Relaxed structures: Fm-3m Rh2P(110) on P-43m Cu3TaSe4(110)

2 cells of Rh2P(110) on 1 of Cu3TaSe4(110), with [001] along [001]; the film is strained by +2.2% and +2.2% in the plane and −2.0% along its normal. The learned potential PET-MAD placed the film on the substrate, for up to three pairs of terminations. DFT then relaxed up to 6 Å on each side of the interface, with the rest of the substrate held and the rest of the film rigid, and the same atoms of each slab alone.

The interface (15 Cu, 12 P, 24 Rh, 20 Se and 5 Ta atoms), relaxed in r2SCAN+rVV10:
76
Lattice="5.6194 0 0 0 7.947 0 0 0 44.8" pbc="T T F"
Se 4.286 4.203 6.804
Cu 3.056 6.09 7.3
Se 1.407 2.013 8.753
Cu 0.009 3.996 8.821
Ta 2.814 3.965 8.769
Se 1.389 6.023 8.916
Se 4.221 0.001 10.793
Cu 2.747 1.962 10.773
Se 4.204 3.929 10.784
Cu 2.856 5.931 10.842
Cu 0 0 12.788
Ta 2.81 0 12.788
Se 1.397 1.998 12.788
Se 1.397 5.949 12.788
Se 4.222 0 14.786
Cu 2.81 1.987 14.775
Se 4.222 3.973 14.764
Cu 2.81 5.96 14.775
Se 1.397 1.976 16.762
Cu 0 3.973 16.762
Ta 2.81 3.973 16.762
Se 1.397 5.971 16.762
Se 4.222 0 18.738
Cu 2.81 1.987 18.749
Cu 2.81 5.96 18.749
Se 4.222 3.973 18.759
Cu 0 0 20.735
Ta 2.81 0 20.735
Se 1.397 1.998 20.735
Se 1.397 5.949 20.735
Se 4.219 3.958 22.639
Se 4.227 0.001 22.728
Cu 2.793 1.985 22.726
Cu 2.84 5.946 22.704
Cu 0.121 3.949 24.481
Ta 2.884 3.978 24.706
Se 1.447 5.987 24.689
Se 1.497 2 24.752
Se 4.422 4.187 26.584
Cu 2.656 5.861 26.772
Rh 2.866 3.768 28.537
P 1.457 1.77 28.647
Rh 0.135 3.758 28.596
Rh 0.04 7.77 28.599
Rh 2.791 7.756 28.627
P 1.423 5.821 28.667
P 4.272 3.782 30.438
P 4.262 7.771 30.434
Rh 0.054 1.803 30.505
Rh 2.885 1.829 30.488
Rh 0.017 5.773 30.501
Rh 2.856 5.754 30.489
P 1.463 1.801 32.385
Rh 0.049 3.789 32.374
Rh 2.859 3.793 32.38
P 1.449 5.772 32.384
Rh 0.046 7.762 32.377
Rh 2.858 7.761 32.357
Rh 0.044 1.802 34.279
Rh 2.86 1.801 34.279
P 4.262 3.791 34.269
Rh 0.044 5.775 34.279
Rh 2.86 5.775 34.279
P 4.262 7.765 34.269
Rh 0.06 3.787 36.148
Rh 2.84 3.787 36.148
Rh 0.06 7.761 36.148
Rh 2.84 7.76 36.148
P 1.452 1.803 36.207
P 1.452 5.776 36.207
Rh 0.024 1.801 38.016
Rh 2.883 1.799 38.016
P 4.26 3.789 37.991
Rh 0.024 5.775 38.016
Rh 2.883 5.773 38.016
P 4.26 7.763 37.991

The slab of P-43m Cu3TaSe4(110) alone (15 Cu, 20 Se and 5 Ta atoms), relaxed in r2SCAN+rVV10:
40
Lattice="5.6194 0 0 0 7.947 0 0 0 33.6" pbc="T T F"
Se 4.286 4.203 6.841
Cu 3.056 6.09 7.337
Se 1.407 2.013 8.79
Ta 2.814 3.965 8.806
Cu 0.009 3.996 8.858
Se 1.389 6.023 8.953
Se 4.221 0.001 10.83
Cu 2.747 1.962 10.81
Se 4.204 3.929 10.821
Cu 2.856 5.931 10.879
Cu 0 0 12.825
Ta 2.81 0 12.825
Se 1.397 1.998 12.825
Se 1.397 5.949 12.825
Se 4.222 0 14.823
Cu 2.81 1.987 14.812
Se 4.222 3.973 14.801
Cu 2.81 5.96 14.812
Se 1.397 1.976 16.799
Cu 0 3.973 16.799
Ta 2.81 3.973 16.799
Se 1.397 5.971 16.799
Se 4.222 0 18.775
Cu 2.81 1.987 18.786
Se 4.222 3.973 18.796
Cu 2.81 5.96 18.786
Cu 0 0 20.772
Ta 2.81 0 20.772
Se 1.397 1.998 20.772
Se 1.397 5.949 20.772
Cu 2.851 5.923 22.728
Se 4.219 0 22.767
Cu 2.762 1.976 22.795
Se 4.225 3.933 22.755
Cu 0.007 4.003 24.75
Se 1.381 6.029 24.651
Se 1.415 2.018 24.812
Ta 2.817 3.974 24.763
Cu 2.994 6.037 26.317
Se 4.257 4.152 26.755

The strained slab of Fm-3m Rh2P(110) alone (12 P and 24 Rh atoms), relaxed in r2SCAN+rVV10:
36
Lattice="5.6194 0 0 0 7.947 0 0 0 22.4" pbc="T T F"
P 1.461 1.807 6.513
Rh 0.075 3.793 6.499
Rh 2.846 3.794 6.499
P 1.461 5.78 6.513
Rh 0.075 7.767 6.499
Rh 2.846 7.767 6.499
P 4.27 3.794 8.315
P 4.27 7.768 8.315
Rh 0.045 1.807 8.369
Rh 2.875 1.807 8.369
Rh 0.045 5.78 8.369
Rh 2.875 5.781 8.369
Rh 0.053 3.794 10.245
Rh 2.867 3.794 10.245
Rh 0.053 7.768 10.245
Rh 2.867 7.767 10.245
P 1.46 1.808 10.251
P 1.46 5.781 10.251
Rh 0.052 1.808 12.149
Rh 2.869 1.807 12.149
P 4.27 3.797 12.138
Rh 0.052 5.781 12.149
Rh 2.869 5.781 12.149
P 4.27 7.771 12.138
Rh 0.069 3.793 14.017
Rh 2.849 3.793 14.017
Rh 0.069 7.767 14.017
Rh 2.849 7.766 14.017
P 1.461 1.809 14.076
P 1.461 5.782 14.076
Rh 0.033 1.807 15.885
Rh 2.892 1.805 15.885
P 4.269 3.795 15.86
Rh 0.033 5.781 15.885
Rh 2.892 5.779 15.885
P 4.269 7.769 15.86
